Relaxed structures: Si0.84375Ge0.15625/Si0.125Ge0.875 on Si(110)

Each layer is strained to the substrate's lattice, and an alloy is one quasirandom cell.

A superlattice of the two layers (Ge66Si62), relaxed in r2SCAN:
128
Lattice="7.682 0 0 0 10.864 0 0 0 31.6671" pbc="T T T"
Si 0.028 0.01 0.991
Si 3.812 0.013 1.006
Si 1.923 4.089 0.993
Ge 5.758 4.092 1
Si 0.03 5.439 1.007
Si 3.811 5.446 0.994
Si 1.922 9.518 1.005
Ge 5.759 9.52 0.994
Si 0.009 1.391 2.887
Si 3.83 1.369 2.918
Si 1.924 2.736 2.912
Si 5.757 2.706 2.941
Si 0.011 6.787 2.92
Si 3.831 6.779 2.919
Si 1.923 8.143 2.915
Si 5.76 8.099 2.903
Ge 0.03 0.022 4.842
Si 1.915 4.082 4.844
Si 5.766 4.08 4.849
Si 0.003 5.439 4.846
Si 1.94 9.481 4.842
Ge 5.74 9.478 4.839
Si 3.813 10.861 4.818
Si 3.838 5.429 4.851
Si 0.01 1.383 6.803
Ge 3.83 1.362 6.773
Si 5.782 2.726 6.764
Si 1.9 2.757 6.783
Si 0.011 6.788 6.778
Si 3.831 6.781 6.783
Si 5.759 8.11 6.786
Si 1.924 8.156 6.781
Si 0.024 0.027 8.722
Si 3.817 0.006 8.734
Si 1.92 4.086 8.717
Ge 5.762 4.084 8.722
Si 0.028 5.457 8.715
Si 3.814 5.451 8.715
Si 1.918 9.505 8.718
Ge 5.764 9.502 8.722
Si 0.011 1.385 10.639
Si 3.828 1.364 10.646
Si 1.923 2.741 10.648
Si 0.013 6.786 10.645
Si 3.829 6.778 10.649
Si 5.762 8.1 10.647
Si 1.922 8.15 10.647
Si 5.758 2.705 10.673
Si 3.815 10.861 12.548
Ge 0.028 0.018 12.596
Si 1.915 4.083 12.583
Si 5.767 4.081 12.579
Si 0.002 5.434 12.566
Si 3.84 5.431 12.585
Si 1.941 9.483 12.577
Ge 5.739 9.481 12.58
Ge 3.839 1.378 14.484
Si 1.895 2.729 14.501
Si 5.787 2.73 14.495
Si 0.003 6.798 14.48
Si 3.84 6.797 14.505
Si 1.92 8.135 14.496
Si 5.764 8.123 14.53
Si 0.002 1.377 14.558
Ge 3.838 0.013 16.486
Si 0.005 0.056 16.506
Ge 1.914 4.038 16.483
Ge 5.768 4.042 16.477
Ge 0.005 5.476 16.464
Ge 3.836 5.459 16.476
Ge 1.884 9.489 16.47
Ge 5.8 9.493 16.483
Si 0.011 1.31 18.496
Ge 3.831 1.329 18.517
Ge 1.888 2.733 18.535
Ge 5.794 2.699 18.503
Ge 0.011 6.762 18.515
Ge 3.831 6.77 18.512
Ge 1.915 8.202 18.536
Ge 5.767 8.167 18.516
Ge 0.024 0.023 20.512
Si 1.912 4.039 20.533
Ge 5.769 4.032 20.528
Ge 0.025 5.427 20.535
Ge 3.816 5.42 20.53
Si 1.913 9.494 20.534
Ge 5.768 9.485 20.537
Ge 3.816 10.862 20.54
Ge 1.913 2.752 22.538
Ge 1.913 8.202 22.536
Ge 0.009 1.309 22.583
Ge 3.831 1.334 22.559
Ge 5.768 2.723 22.562
Ge 0.01 6.763 22.555
Ge 3.832 6.772 22.555
Ge 5.77 8.172 22.565
Si 0.008 0.041 24.61
Ge 3.834 0.024 24.593
Ge 1.918 4.039 24.593
Ge 5.764 4.048 24.59
Ge 0.007 5.458 24.592
Ge 3.834 5.454 24.591
Ge 1.89 9.502 24.595
Ge 5.792 9.512 24.591
Si 0.01 1.315 26.584
Ge 3.833 1.333 26.628
Ge 1.889 2.729 26.639
Ge 5.793 2.701 26.61
Ge 0.008 6.764 26.629
Ge 3.832 6.77 26.62
Ge 1.917 8.195 26.644
Ge 5.764 8.168 26.611
Ge 0.027 0.026 28.597
Si 1.912 4.038 28.635
Ge 5.769 4.031 28.637
Ge 3.813 5.419 28.636
Si 1.913 9.491 28.639
Ge 5.768 9.483 28.635
Ge 3.814 10.862 28.65
Ge 0.027 5.432 28.654
Ge 0.02 1.317 30.663
Ge 3.82 1.32 30.685
Ge 5.762 2.716 30.668
Ge 1.919 2.781 30.66
Ge 0.02 6.754 30.69
Ge 3.82 6.756 30.671
Ge 1.917 8.223 30.659
Ge 5.764 8.155 30.655
